Relaxed structures from a DFT study of an adlayer of atomic Br on Rh(111)

They can include metastable forms and reference structures, such as a clean host or a free molecule. Learned potentials proposed many of the starting structures, and made any amorphous part.

A slab (Br10Rh64), relaxed in rev-vdW-DF2 with the first 32 atoms held:
74
Lattice="10.7803 0 0 -5.3901 9.336 0 0 0 22.5" pbc="T T F"
Rh 0 1.556 6
Rh 2.695 1.556 6
Rh 5.39 1.556 6
Rh 8.085 1.556 6
Rh -1.347 3.89 6
Rh 1.347 3.89 6
Rh 4.043 3.89 6
Rh 6.738 3.89 6
Rh -2.695 6.224 6
Rh 0 6.224 6
Rh 2.695 6.224 6
Rh 5.39 6.224 6
Rh -4.043 8.558 6
Rh -1.348 8.558 6
Rh 1.348 8.558 6
Rh 4.043 8.558 6
Rh 1.347 0.778 8.2
Rh 4.043 0.778 8.2
Rh 6.738 0.778 8.2
Rh 9.433 0.778 8.2
Rh 0 3.112 8.2
Rh 2.695 3.112 8.2
Rh 5.39 3.112 8.2
Rh 8.085 3.112 8.2
Rh -1.347 5.446 8.2
Rh 1.347 5.446 8.2
Rh 4.043 5.446 8.2
Rh 6.738 5.446 8.2
Rh -2.695 7.78 8.2
Rh 0 7.78 8.2
Rh 2.695 7.78 8.2
Rh 5.39 7.78 8.2
Rh 2.691 0.003 10.42
Rh 5.379 0.004 10.405
Rh -1.337 2.33 10.375
Rh 1.348 2.332 10.385
Rh 4.035 2.329 10.356
Rh 6.74 2.332 10.354
Rh 0.01 4.686 10.377
Rh 2.686 4.675 10.371
Rh 5.376 4.673 10.368
Rh 8.076 4.672 10.382
Rh -4.041 7.003 10.359
Rh -1.358 7.013 10.402
Rh 1.327 7.013 10.4
Rh 4.026 7.006 10.368
Rh 2.686 9.314 10.377
Rh 5.389 9.333 10.374
Rh 5.413 1.592 12.547
Rh 8.106 1.579 12.501
Rh -1.391 3.859 12.502
Rh 4.054 3.94 12.492
Rh 6.736 3.888 12.519
Rh 5.376 6.179 12.501
Rh -4.04 8.543 12.544
Rh 4.026 8.557 12.542
Rh 2.698 1.554 12.593
Rh 1.314 3.91 12.554
Rh -2.727 6.181 12.624
Rh -0.014 6.184 12.569
Rh -1.382 8.577 12.64
Rh 1.385 8.587 12.589
Rh -0.002 1.549 12.652
Rh 2.69 6.228 12.655
Br 2.821 3.239 14.518
Br 5.39 7.604 14.487
Br 8.045 0.3 14.614
Br -0.27 4.511 14.563
Br 0.01 7.797 14.592
Br 2.824 0.075 14.735
Br 6.052 2.906 14.706
Br -2.884 5.981 15.107
Br 0.051 1.495 15.178
Br 2.666 6.235 15.178

A slab (Br10Rh64), relaxed in rev-vdW-DF2 with the first 32 atoms held:
74
Lattice="10.7803 0 0 -5.3901 9.336 0 0 0 22.5" pbc="T T F"
Rh 0 1.556 6
Rh 2.695 1.556 6
Rh 5.39 1.556 6
Rh 8.085 1.556 6
Rh -1.347 3.89 6
Rh 1.347 3.89 6
Rh 4.043 3.89 6
Rh 6.738 3.89 6
Rh -2.695 6.224 6
Rh 0 6.224 6
Rh 2.695 6.224 6
Rh 5.39 6.224 6
Rh -4.043 8.558 6
Rh -1.348 8.558 6
Rh 1.348 8.558 6
Rh 4.043 8.558 6
Rh 1.347 0.778 8.2
Rh 4.043 0.778 8.2
Rh 6.738 0.778 8.2
Rh 9.433 0.778 8.2
Rh 0 3.112 8.2
Rh 2.695 3.112 8.2
Rh 5.39 3.112 8.2
Rh 8.085 3.112 8.2
Rh -1.347 5.446 8.2
Rh 1.347 5.446 8.2
Rh 4.043 5.446 8.2
Rh 6.738 5.446 8.2
Rh -2.695 7.78 8.2
Rh 0 7.78 8.2
Rh 2.695 7.78 8.2
Rh 5.39 7.78 8.2
Rh 0.016 0.006 10.377
Rh 5.365 0.009 10.378
Rh 8.086 0.015 10.375
Rh 1.344 2.326 10.371
Rh 4.035 2.322 10.37
Rh 6.731 2.338 10.372
Rh 9.427 2.342 10.386
Rh -0.013 4.668 10.36
Rh 2.69 4.659 10.364
Rh 5.39 4.673 10.361
Rh 8.081 4.67 10.415
Rh -1.353 6.998 10.4
Rh 1.346 7.009 10.354
Rh 4.041 6.997 10.381
Rh 6.738 6.992 10.401
Rh -2.7 9.321 10.399
Rh 1.392 3.881 12.49
Rh 3.993 3.907 12.491
Rh 6.724 3.91 12.547
Rh 0.043 6.23 12.548
Rh 2.691 6.23 12.531
Rh 3.995 8.541 12.502
Rh 1.371 8.569 12.494
Rh -0.003 1.528 12.558
Rh 5.377 1.549 12.558
Rh 8.078 1.561 12.648
Rh -1.356 3.901 12.583
Rh -2.697 6.199 12.632
Rh 5.332 6.222 12.629
Rh -4.095 8.574 12.566
Rh -1.313 8.58 12.584
Rh 2.69 1.555 12.657
Br 0.173 3.17 14.519
Br 5.23 3.212 14.483
Br -2.681 7.784 14.591
Br 0.226 9.178 14.603
Br 5.111 9.186 14.568
Br -2.569 4.747 14.728
Br 1.482 6.158 14.708
Br 5.075 6.185 15.111
Br 2.682 1.532 15.181
Br 8.058 1.635 15.174

A slab (Br10Rh64), relaxed in rev-vdW-DF2 with the first 32 atoms held:
74
Lattice="10.7803 0 0 -5.3901 9.336 0 0 0 22.5" pbc="T T F"
Rh 0 1.556 6
Rh 2.695 1.556 6
Rh 5.39 1.556 6
Rh 8.085 1.556 6
Rh -1.347 3.89 6
Rh 1.347 3.89 6
Rh 4.043 3.89 6
Rh 6.738 3.89 6
Rh -2.695 6.224 6
Rh 0 6.224 6
Rh 2.695 6.224 6
Rh 5.39 6.224 6
Rh -4.043 8.558 6
Rh -1.348 8.558 6
Rh 1.348 8.558 6
Rh 4.043 8.558 6
Rh 1.347 0.778 8.2
Rh 4.043 0.778 8.2
Rh 6.738 0.778 8.2
Rh 9.433 0.778 8.2
Rh 0 3.112 8.2
Rh 2.695 3.112 8.2
Rh 5.39 3.112 8.2
Rh 8.085 3.112 8.2
Rh -1.347 5.446 8.2
Rh 1.347 5.446 8.2
Rh 4.043 5.446 8.2
Rh 6.738 5.446 8.2
Rh -2.695 7.78 8.2
Rh 0 7.78 8.2
Rh 2.695 7.78 8.2
Rh 5.39 7.78 8.2
Rh 0.003 0.007 10.37
Rh 2.692 0.003 10.398
Rh -1.347 2.342 10.373
Rh 1.345 2.335 10.412
Rh 4.031 2.337 10.375
Rh 6.735 2.335 10.375
Rh -2.692 4.675 10.37
Rh -0.003 4.671 10.398
Rh 2.685 4.662 10.373
Rh 5.376 4.663 10.354
Rh -4.042 7.01 10.373
Rh -1.35 7.003 10.412
Rh 1.336 7.005 10.375
Rh 4.04 7.003 10.375
Rh -0.01 9.33 10.373
Rh 2.681 9.331 10.354
Rh 5.437 1.588 12.509
Rh 8.037 1.564 12.501
Rh 6.718 3.852 12.512
Rh 5.343 6.232 12.501
Rh 2.742 6.256 12.509
Rh 4.023 8.52 12.512
Rh -0.014 1.553 12.575
Rh 2.688 1.573 12.583
Rh -1.374 3.878 12.644
Rh 1.353 3.887 12.588
Rh 4.051 3.897 12.638
Rh -2.709 6.221 12.575
Rh -0.008 6.241 12.583
Rh -4.069 8.546 12.644
Rh -1.342 8.555 12.588
Rh 1.356 8.565 12.638
Br 9.264 0.69 14.457
Br 4.24 0.897 14.515
Br 6.569 5.358 14.457
Br 1.545 5.565 14.515
Br 1.318 2.322 14.627
Br -1.377 6.99 14.627
Br -1.475 3.823 15.147
Br -4.17 8.491 15.147
Br 4.087 3.921 15.188
Br 1.392 8.589 15.188

A slab (Br10Rh64), relaxed in rev-vdW-DF2 with the first 32 atoms held:
74
Lattice="10.7803 0 0 -5.3901 9.336 0 0 0 22.5" pbc="T T F"
Rh 0 1.556 6
Rh 2.695 1.556 6
Rh 5.39 1.556 6
Rh 8.085 1.556 6
Rh -1.347 3.89 6
Rh 1.347 3.89 6
Rh 4.043 3.89 6
Rh 6.738 3.89 6
Rh -2.695 6.224 6
Rh 0 6.224 6
Rh 2.695 6.224 6
Rh 5.39 6.224 6
Rh -4.043 8.558 6
Rh -1.348 8.558 6
Rh 1.348 8.558 6
Rh 4.043 8.558 6
Rh 1.347 0.778 8.2
Rh 4.043 0.778 8.2
Rh 6.738 0.778 8.2
Rh 9.433 0.778 8.2
Rh 0 3.112 8.2
Rh 2.695 3.112 8.2
Rh 5.39 3.112 8.2
Rh 8.085 3.112 8.2
Rh -1.347 5.446 8.2
Rh 1.347 5.446 8.2
Rh 4.043 5.446 8.2
Rh 6.738 5.446 8.2
Rh -2.695 7.78 8.2
Rh 0 7.78 8.2
Rh 2.695 7.78 8.2
Rh 5.39 7.78 8.2
Rh 0.003 0.008 10.369
Rh 2.693 0.004 10.399
Rh -1.347 2.342 10.373
Rh 1.345 2.336 10.412
Rh 4.031 2.337 10.376
Rh 6.735 2.334 10.375
Rh -2.692 4.676 10.37
Rh -0.002 4.672 10.398
Rh 2.685 4.662 10.373
Rh 5.377 4.663 10.354
Rh -4.042 7.01 10.373
Rh -1.35 7.004 10.411
Rh 1.337 7.006 10.375
Rh 4.041 7.003 10.375
Rh -0.01 9.33 10.373
Rh 2.682 9.331 10.354
Rh 5.437 1.588 12.509
Rh 8.038 1.564 12.501
Rh 6.719 3.852 12.512
Rh 5.342 6.232 12.501
Rh 2.743 6.256 12.509
Rh 4.023 8.52 12.512
Rh -0.014 1.552 12.574
Rh 2.687 1.573 12.584
Rh -1.374 3.878 12.644
Rh 1.353 3.887 12.586
Rh 4.051 3.897 12.638
Rh -2.709 6.221 12.574
Rh -0.007 6.241 12.582
Rh -4.07 8.546 12.644
Rh -1.342 8.555 12.588
Rh 1.356 8.565 12.638
Br 9.265 0.69 14.457
Br 4.241 0.897 14.515
Br 6.57 5.359 14.457
Br 1.546 5.565 14.515
Br 1.319 2.322 14.627
Br -1.378 6.991 14.626
Br -1.474 3.823 15.147
Br -4.173 8.49 15.146
Br 4.088 3.921 15.189
Br 1.391 8.59 15.189

A slab (Br11Rh64), relaxed in rev-vdW-DF2 with the first 32 atoms held:
75
Lattice="10.7803 0 0 -5.3901 9.336 0 0 0 22.5" pbc="T T F"
Rh 0 1.556 6
Rh 2.695 1.556 6
Rh 5.39 1.556 6
Rh 8.085 1.556 6
Rh -1.347 3.89 6
Rh 1.347 3.89 6
Rh 4.043 3.89 6
Rh 6.738 3.89 6
Rh -2.695 6.224 6
Rh 0 6.224 6
Rh 2.695 6.224 6
Rh 5.39 6.224 6
Rh -4.043 8.558 6
Rh -1.348 8.558 6
Rh 1.348 8.558 6
Rh 4.043 8.558 6
Rh 1.347 0.778 8.2
Rh 4.043 0.778 8.2
Rh 6.738 0.778 8.2
Rh 9.433 0.778 8.2
Rh 0 3.112 8.2
Rh 2.695 3.112 8.2
Rh 5.39 3.112 8.2
Rh 8.085 3.112 8.2
Rh -1.347 5.446 8.2
Rh 1.347 5.446 8.2
Rh 4.043 5.446 8.2
Rh 6.738 5.446 8.2
Rh -2.695 7.78 8.2
Rh 0 7.78 8.2
Rh 2.695 7.78 8.2
Rh 5.39 7.78 8.2
Rh 0.007 0.008 10.361
Rh 2.697 0.005 10.386
Rh 5.38 0.006 10.384
Rh 8.072 0.005 10.364
Rh 1.344 2.336 10.404
Rh 4.039 2.329 10.386
Rh 6.736 2.336 10.403
Rh 9.429 2.335 10.385
Rh -0.003 4.671 10.385
Rh 2.691 4.658 10.361
Rh 5.384 4.659 10.364
Rh 8.081 4.67 10.379
Rh -4.038 7.012 10.364
Rh -1.35 7.003 10.403
Rh 1.337 7.011 10.364
Rh 4.041 7.003 10.361
Rh 2.741 6.254 12.491
Rh 5.336 6.255 12.481
Rh 4.04 8.503 12.491
Rh 0 1.544 12.565
Rh 8.075 1.546 12.56
Rh 2.663 1.574 12.567
Rh 5.41 1.571 12.572
Rh -1.347 3.89 12.647
Rh 1.358 3.896 12.565
Rh 4.04 3.905 12.637
Rh 6.721 3.895 12.566
Rh -2.708 6.236 12.566
Rh 0.004 6.238 12.559
Rh -1.351 8.534 12.572
Rh -4.057 8.552 12.637
Rh 1.359 8.551 12.634
Br 9.429 0.519 14.507
Br 4.04 0.78 14.543
Br 1.57 5.579 14.507
Br 6.51 5.578 14.5
Br 1.304 2.359 14.62
Br 6.773 2.358 14.618
Br -1.351 6.96 14.618
Br -1.35 3.892 15.168
Br 4.038 3.929 15.186
Br -4.078 8.543 15.186
Br 1.378 8.54 15.184

A slab (Br11Rh64), relaxed in rev-vdW-DF2 with the first 32 atoms held:
75
Lattice="10.7803 0 0 -5.3901 9.336 0 0 0 22.5" pbc="T T F"
Rh 0 1.556 6
Rh 2.695 1.556 6
Rh 5.39 1.556 6
Rh 8.085 1.556 6
Rh -1.347 3.89 6
Rh 1.347 3.89 6
Rh 4.043 3.89 6
Rh 6.738 3.89 6
Rh -2.695 6.224 6
Rh 0 6.224 6
Rh 2.695 6.224 6
Rh 5.39 6.224 6
Rh -4.043 8.558 6
Rh -1.348 8.558 6
Rh 1.348 8.558 6
Rh 4.043 8.558 6
Rh 1.347 0.778 8.2
Rh 4.043 0.778 8.2
Rh 6.738 0.778 8.2
Rh 9.433 0.778 8.2
Rh 0 3.112 8.2
Rh 2.695 3.112 8.2
Rh 5.39 3.112 8.2
Rh 8.085 3.112 8.2
Rh -1.347 5.446 8.2
Rh 1.347 5.446 8.2
Rh 4.043 5.446 8.2
Rh 6.738 5.446 8.2
Rh -2.695 7.78 8.2
Rh 0 7.78 8.2
Rh 2.695 7.78 8.2
Rh 5.39 7.78 8.2
Rh 10.776 0.002 10.404
Rh -1.345 2.334 10.377
Rh 1.341 2.335 10.374
Rh 4.031 2.328 10.369
Rh 6.745 2.329 10.371
Rh -2.68 4.682 10.37
Rh -0.004 4.667 10.391
Rh 2.674 4.68 10.373
Rh 5.389 4.68 10.369
Rh -4.044 7.008 10.378
Rh -1.352 7.004 10.39
Rh 1.347 7.005 10.39
Rh 4.038 7.007 10.374
Rh -2.702 9.334 10.378
Rh -0.004 9.315 10.37
Rh 2.696 9.333 10.378
Rh 5.388 1.601 12.497
Rh 4.077 3.87 12.489
Rh 6.697 3.869 12.497
Rh -0.002 1.548 12.57
Rh 2.706 1.561 12.639
Rh 8.074 1.562 12.637
Rh -1.394 3.911 12.557
Rh 1.381 3.908 12.56
Rh -2.702 6.188 12.558
Rh -0.003 6.225 12.65
Rh 2.696 6.185 12.559
Rh 5.39 6.211 12.639
Rh -4.055 8.565 12.562
Rh -1.32 8.581 12.558
Rh 1.306 8.587 12.556
Rh 4.048 8.563 12.571
Br -0.002 3.163 14.535
Br -2.654 7.756 14.54
Br 2.649 7.755 14.535
Br 10.777 0.001 14.605
Br 5.387 0.34 14.572
Br 2.981 4.503 14.565
Br 7.789 4.499 14.571
Br 2.675 1.545 15.196
Br 8.105 1.544 15.196
Br -0.001 6.225 15.173
Br 5.39 6.245 15.196

A slab (Br12Rh64), relaxed in rev-vdW-DF2 with the first 32 atoms held:
76
Lattice="10.7803 0 0 -5.3901 9.336 0 0 0 22.5" pbc="T T F"
Rh 0 1.556 6
Rh 2.695 1.556 6
Rh 5.39 1.556 6
Rh 8.085 1.556 6
Rh -1.347 3.89 6
Rh 1.347 3.89 6
Rh 4.043 3.89 6
Rh 6.738 3.89 6
Rh -2.695 6.224 6
Rh 0 6.224 6
Rh 2.695 6.224 6
Rh 5.39 6.224 6
Rh -4.043 8.558 6
Rh -1.348 8.558 6
Rh 1.348 8.558 6
Rh 4.043 8.558 6
Rh 1.347 0.778 8.2
Rh 4.043 0.778 8.2
Rh 6.738 0.778 8.2
Rh 9.433 0.778 8.2
Rh 0 3.112 8.2
Rh 2.695 3.112 8.2
Rh 5.39 3.112 8.2
Rh 8.085 3.112 8.2
Rh -1.347 5.446 8.2
Rh 1.347 5.446 8.2
Rh 4.043 5.446 8.2
Rh 6.738 5.446 8.2
Rh -2.695 7.78 8.2
Rh 0 7.78 8.2
Rh 2.695 7.78 8.2
Rh 5.39 7.78 8.2
Rh 2.692 0.001 10.375
Rh 5.387 0.002 10.397
Rh 8.082 0.001 10.375
Rh 10.777 0.002 10.397
Rh 1.344 2.336 10.371
Rh 4.04 2.336 10.375
Rh 6.734 2.336 10.371
Rh 9.43 2.336 10.375
Rh -0.003 4.669 10.375
Rh 2.692 4.67 10.397
Rh 5.387 4.669 10.375
Rh 8.082 4.67 10.397
Rh -4.045 7.004 10.375
Rh -1.351 7.004 10.371
Rh 1.345 7.004 10.375
Rh 4.039 7.004 10.371
Rh -1.369 3.903 12.546
Rh 4.021 3.903 12.545
Rh -4.065 8.571 12.546
Rh 1.325 8.571 12.545
Rh -0.003 1.54 12.552
Rh 5.387 1.54 12.552
Rh 2.694 1.556 12.634
Rh 8.084 1.556 12.634
Rh 1.359 3.9 12.551
Rh 6.749 3.9 12.552
Rh -2.698 6.208 12.551
Rh -0.001 6.224 12.634
Rh 2.692 6.208 12.552
Rh 5.389 6.224 12.634
Rh -1.336 8.568 12.552
Rh 4.054 8.568 12.551
Br 0.001 3.111 14.537
Br 5.39 3.111 14.537
Br -2.695 7.779 14.537
Br 2.695 7.779 14.537
Br 5.388 0 14.63
Br 10.779 0 14.63
Br 2.693 4.668 14.63
Br 8.083 4.668 14.63
Br 2.694 1.556 15.18
Br 8.085 1.554 15.18
Br 0 6.223 15.18
Br 5.39 6.223 15.18
